Relaxed structures from a DFT study of these cases:
- tris(tert-butoxy)(hydroxy)silane adsorbed on amorphous SiO2 with 4.1 OH per nm²
- the reaction Si(OH)(OtBu)3 → C12H27O4Si* + H* (by O-H scission, opening one of the surface's Si-O bonds; Si(OH)(OtBu)3 = tris(tert-butoxy)(hydroxy)silane) on amorphous SiO2 with 4.1 OH per nm²
- the reaction O-H* + Si(OH)(OtBu)3 → O-Si(OH)(OtBu)2* + tBuOH (Si(OH)(OtBu)3 = tris(tert-butoxy)(hydroxy)silane) on amorphous SiO2 with 4.1 OH per nm²
- the reaction OH* + Si(OH)(OtBu)3 → C12H27O4Si* + H2O (Si(OH)(OtBu)3 = tris(tert-butoxy)(hydroxy)silane) on amorphous SiO2 with 4.1 OH per nm²
- the reaction O-H* + Si(OH)(OtBu)3 → O-Si(OtBu)3* + H2O (Si(OH)(OtBu)3 = tris(tert-butoxy)(hydroxy)silane) on amorphous SiO2 with 4.1 OH per nm²

They can include metastable forms and reference structures, such as a clean host or a free molecule. Learned potentials proposed many of the starting structures, and made any amorphous part.

A slab (C12H38O63Si30), relaxed in r2SCAN+rVV10 with the first 34 atoms held:
143
Lattice="12.0481 0 0 -0.1842 12.0409 0 0 0 32.5" pbc="T T F"
H 6.495 8.504 6
H 1.397 2.37 6.221
H 5.891 4.253 6.189
H 11.44 11.547 6.236
O 0.269 11.59 6.618
O 0.771 2.226 6.933
O 8.161 3.645 7.092
H 10.634 4.226 7.212
Si 6.606 3.958 7.436
Si 6.571 8.685 7.449
Si 0.771 0.764 7.654
O 7.192 10.182 7.744
H 2.94 4.14 7.884
Si 9.444 3.98 8.027
O 5.941 2.668 8.148
O 7.549 7.546 8.092
O 5.076 8.57 8.086
O 2.237 0.405 8.21
O 6.488 5.182 8.481
O 9.145 0.083 8.704
O 11.695 0.874 8.784
O 9.067 5.368 8.81
O 3.884 10.753 8.875
O 9.703 2.679 8.951
Si 7.654 6.183 8.968
Si 7.948 10.878 9
Si 3.326 0.06 9.346
Si 10.2 1.178 9.301
Si 4.285 9.267 9.312
O 8.806 9.659 9.647
O 2.968 8.441 9.835
O 6.863 11.426 10.101
O 5.329 9.28 10.562
O 2.308 11.819 10.685
Si 3.013 4.296 9.329
O 3.01 5.892 9.455
O 4.471 1.165 9.66
Si 5.364 2.516 9.671
O 4.383 3.749 9.988
O 1.806 3.592 10.154
O 7.314 6.42 10.532
Si 2.851 7.018 10.571
O 6.516 2.619 10.827
O 10.328 1.086 10.904
Si 9.206 9.47 11.213
O 1.409 6.784 11.276
O 11.721 3.265 11.534
O 10.691 9.99 11.509
O 4.14 7.021 11.57
Si 1.289 3.308 11.664
O 8.998 7.958 11.704
Si 7.105 11.477 11.7
O 9.029 3.172 11.767
Si 10.441 2.361 11.909
Si 4.96 8.398 11.909
Si 7.596 2.44 12.028
Si 7.654 7.081 11.961
Si 2.007 0.277 12.144
O 7.917 0.857 12.094
O 8.198 10.371 12.101
O 1.944 1.913 12.215
O 0.33 11.785 12.38
O 6.408 8 12.49
O 1.676 4.57 12.643
Si 1.162 6.124 12.744
O 5.848 11.238 12.688
O 3.951 9.239 12.846
Si 11.422 10.575 12.826
O 7.937 6.039 13.153
O 11.7 6.166 13.329
O 2.762 11.612 13.271
O 10.708 1.835 13.402
O 0.228 9.325 13.386
O 7.151 2.795 13.551
O 1.962 7.167 13.716
O 10.35 11.235 13.881
Si 3.36 10.259 13.956
Si 5.957 11.224 14.332
Si 1.163 8.441 14.382
H 8.025 10.362 14.444
Si 10.326 0.705 14.489
H 2.74 3.157 14.577
H 4.048 5.405 14.709
Si 8.251 6.454 14.71
O 9.697 7.218 14.692
O 6.251 0.696 14.831
H 4.271 2.295 14.778
Si 11.177 6.593 14.839
O 7.154 10.245 14.844
O 8.795 1.032 14.906
Si 7.383 1.843 14.868
H 5.54 4.48 14.89
O 2.284 9.482 14.895
O 4.58 10.653 14.929
H 7.065 8.339 15.143
C 3.44 2.759 15.312
C 4.706 4.926 15.438
O 7.117 7.395 15.357
O 0.146 7.737 15.429
O 8.433 5.104 15.575
O 11.319 0.774 15.762
O 11.187 5.309 15.822
H 2.934 1.987 15.896
H 10.29 4.947 15.932
H 5.094 5.703 16.099
H 11.387 1.605 16.238
O 7.175 2.68 16.203
C 3.928 3.877 16.221
H 2.041 4.933 16.253
H 7.922 4.981 16.409
C 2.76 4.512 16.959
O 4.762 3.269 17.246
H 5.031 0.536 17.298
Si 6.345 3.162 17.515
H 6.462 11.872 17.52
H 2.246 3.766 17.567
H 3.108 5.312 17.614
O 7.086 4.592 17.815
H 6.811 7.199 17.939
C 5.703 0.066 18.018
H 8.516 6.772 18.124
H 5.062 11.17 18.342
C 7.546 6.779 18.626
O 6.594 2.198 18.784
C 7.151 5.373 19.047
H 5.033 5.8 19.051
C 5.947 0.975 19.214
H 3.972 1.847 19.21
H 9.175 4.737 19.423
H 7.622 7.422 19.504
H 7.86 0.1 19.692
C 5.785 5.374 19.717
C 4.639 1.338 19.905
C 8.215 4.754 19.941
H 5.48 4.362 19.988
C 6.918 0.331 20.192
H 7.944 3.734 20.211
H 4.144 0.437 20.273
H 5.82 5.976 20.627
H 6.314 11.448 20.592
H 4.832 1.995 20.754
H 8.327 5.345 20.852
H 7.123 1.008 21.022

A slab (H12O60Si29), relaxed in r2SCAN+rVV10 with the first 34 atoms held:
101
Lattice="12.0481 0 0 -0.1842 12.0409 0 0 0 32.5" pbc="T T F"
H 6.495 8.504 6
H 1.397 2.37 6.221
H 5.891 4.253 6.189
H 11.44 11.547 6.236
O 0.269 11.591 6.618
O 0.771 2.226 6.933
O 8.161 3.645 7.092
H 10.633 4.226 7.212
Si 6.606 3.958 7.436
Si 6.571 8.685 7.449
Si 0.771 0.764 7.654
O 7.192 10.182 7.744
H 2.94 4.14 7.884
Si 9.444 3.98 8.027
O 5.941 2.668 8.148
O 7.549 7.546 8.092
O 5.076 8.57 8.086
O 2.237 0.405 8.21
O 6.488 5.182 8.481
O 9.145 0.083 8.704
O 11.695 0.874 8.784
O 9.067 5.368 8.81
O 3.884 10.753 8.875
O 9.703 2.679 8.951
Si 7.654 6.183 8.968
Si 7.948 10.878 9.001
Si 3.326 0.06 9.347
Si 10.2 1.178 9.301
Si 4.285 9.267 9.312
O 8.806 9.659 9.647
O 2.968 8.441 9.835
O 6.863 11.426 10.101
O 5.329 9.28 10.562
O 2.308 11.819 10.685
Si 3.013 4.297 9.33
O 3.007 5.893 9.466
O 4.471 1.166 9.661
Si 5.363 2.518 9.666
O 4.384 3.751 9.985
O 1.81 3.588 10.155
O 7.328 6.399 10.545
Si 2.843 7.023 10.578
O 6.531 2.636 10.8
O 10.361 1.095 10.9
Si 9.195 9.473 11.217
O 1.404 6.788 11.289
O 10.688 9.975 11.499
O 11.737 3.279 11.554
O 4.127 7.037 11.584
O 9.058 3.195 11.747
Si 1.305 3.312 11.673
O 8.994 7.958 11.713
Si 7.115 11.501 11.705
Si 10.46 2.366 11.907
Si 4.956 8.407 11.912
O 7.983 0.875 12.004
Si 7.628 2.446 11.98
Si 7.65 7.084 11.966
Si 2.007 0.281 12.139
O 8.178 10.366 12.102
O 1.95 1.914 12.219
O 0.332 11.778 12.355
O 6.405 8.002 12.48
O 1.7 4.571 12.645
O 5.875 11.377 12.741
Si 1.18 6.117 12.758
Si 11.451 10.549 12.801
O 3.988 9.275 12.862
O 7.919 6.092 13.221
O 0.27 9.301 13.343
O 2.755 11.622 13.269
O 10.707 1.826 13.402
O 11.717 6.146 13.358
O 7.174 2.773 13.5
O 1.982 7.161 13.725
O 10.401 11.191 13.878
Si 3.37 10.286 13.965
Si 1.189 8.441 14.375
Si 5.937 11.355 14.393
Si 10.326 0.659 14.453
Si 8.202 6.647 14.731
O 9.713 7.234 14.733
H 8.033 10.656 14.721
O 8.748 0.86 14.755
Si 7.45 1.858 14.837
Si 11.192 6.599 14.852
O 2.3 9.488 14.892
O 7.131 10.367 14.902
O 4.567 10.729 14.941
O 6.227 0.81 14.971
H 7.111 8.635 15.11
O 7.14 7.683 15.322
O 0.157 7.753 15.422
O 11.241 0.766 15.777
O 11.178 5.314 15.838
O 8.141 5.386 15.8
H 7.734 3.748 15.92
O 7.56 2.808 16.117
H 11.284 1.601 16.247
H 10.309 5.053 16.159
H 7.676 5.662 16.599

A slab (C12H38O63Si30), relaxed in r2SCAN+rVV10 with the first 34 atoms held:
143
Lattice="12.0481 0 0 -0.1842 12.0409 0 0 0 32.5" pbc="T T F"
H 6.495 8.504 6
H 1.397 2.37 6.221
H 5.891 4.253 6.189
H 11.44 11.547 6.236
O 0.269 11.591 6.618
O 0.771 2.226 6.933
O 8.161 3.645 7.092
H 10.633 4.226 7.212
Si 6.606 3.958 7.436
Si 6.571 8.685 7.449
Si 0.771 0.764 7.654
O 7.192 10.182 7.744
H 2.94 4.14 7.884
Si 9.444 3.98 8.027
O 5.941 2.668 8.148
O 7.549 7.546 8.092
O 5.076 8.57 8.086
O 2.237 0.405 8.21
O 6.488 5.182 8.481
O 9.145 0.083 8.704
O 11.695 0.874 8.784
O 9.067 5.368 8.81
O 3.884 10.753 8.875
O 9.703 2.679 8.951
Si 7.654 6.183 8.968
Si 7.948 10.878 9.001
Si 3.326 0.06 9.347
Si 10.2 1.178 9.301
Si 4.285 9.267 9.312
O 8.806 9.659 9.647
O 2.968 8.441 9.835
O 6.863 11.426 10.101
O 5.329 9.28 10.562
O 2.308 11.819 10.685
Si 3.015 4.298 9.327
O 3.017 5.894 9.452
O 4.469 1.164 9.659
Si 5.362 2.514 9.664
O 4.381 3.746 9.989
O 1.801 3.603 10.147
O 7.342 6.417 10.545
Si 2.851 7.019 10.567
O 6.533 2.619 10.789
O 10.346 1.1 10.904
Si 9.198 9.479 11.216
O 1.402 6.787 11.264
O 11.73 3.279 11.546
O 10.674 10.033 11.493
O 4.134 7.024 11.574
Si 1.297 3.32 11.662
O 9.011 7.967 11.73
Si 7.104 11.488 11.702
O 9.036 3.185 11.764
Si 10.448 2.372 11.915
Si 4.965 8.395 11.908
O 7.954 0.861 12.045
Si 7.605 2.437 11.993
Si 7.672 7.077 11.981
Si 2.013 0.295 12.138
O 8.171 10.358 12.103
O 1.966 1.931 12.209
O 0.326 11.83 12.379
O 6.408 7.981 12.495
O 1.691 4.584 12.636
Si 1.17 6.133 12.734
O 5.857 11.301 12.713
O 3.966 9.253 12.841
Si 11.407 10.623 12.808
O 7.971 6.053 13.194
O 11.709 6.152 13.343
O 0.232 9.366 13.332
O 2.773 11.631 13.258
O 10.709 1.859 13.413
O 7.095 2.776 13.488
O 1.949 7.2 13.697
Si 3.374 10.281 13.943
O 10.33 11.259 13.866
Si 1.162 8.495 14.332
Si 5.955 11.26 14.362
Si 10.29 0.729 14.495
H 8.031 10.426 14.494
O 8.731 1.019 14.83
Si 7.332 1.869 14.84
Si 8.274 6.408 14.764
O 6.204 0.72 14.912
H 1.676 1.778 14.914
Si 11.268 6.577 14.868
O 9.749 7.089 14.85
O 2.281 9.518 14.872
O 7.15 10.269 14.855
O 4.58 10.658 14.932
H 2.162 4.211 15.086
H 7.086 8.305 15.158
O 7.169 7.374 15.413
O 0.138 7.827 15.394
O 8.326 5.024 15.615
O 11.215 0.797 15.8
H 3.19 1.465 15.772
O 11.49 5.331 15.847
C 2.12 1.635 15.901
H 7.415 3.717 15.981
H 3.634 3.897 16.005
H 11.555 1.643 16.144
O 7.121 2.792 16.128
C 2.559 4.072 16.092
H 9.009 4.886 16.301
H 1.677 0.749 16.357
H 2.414 4.984 16.67
C 1.906 2.871 16.758
O 0.441 3.075 16.849
Si 11.713 4.467 17.206
H 1.614 7.355 17.161
H 8.946 1.812 17.516
O 10.173 4.137 17.635
H 11.151 7.495 17.699
H 3.499 2.42 18.128
C 2.432 2.646 18.167
H 7.598 3.833 18.241
C 1.791 7.272 18.231
H 10.527 1.502 18.26
O 0.537 5.231 18.322
C 9.539 1.935 18.421
H 2.724 6.731 18.396
H 1.918 1.8 18.627
H 1.901 8.279 18.637
C 11.373 7.304 18.749
C 9.644 3.403 18.794
H 2.281 3.532 18.782
C 0.637 6.55 18.912
C 8.278 4.009 19.072
H 9.052 1.386 19.228
H 8.366 5.083 19.246
H 10.548 6.742 19.19
H 11.433 8.272 19.251
H 11.565 3.222 19.8
H 7.846 3.55 19.963
C 10.554 3.581 19.999
H 10.607 4.627 20.295
C 0.963 6.34 20.385
H 1.852 5.716 20.485
H 10.148 3.008 20.834
H 0.141 5.858 20.913
H 1.161 7.301 20.861
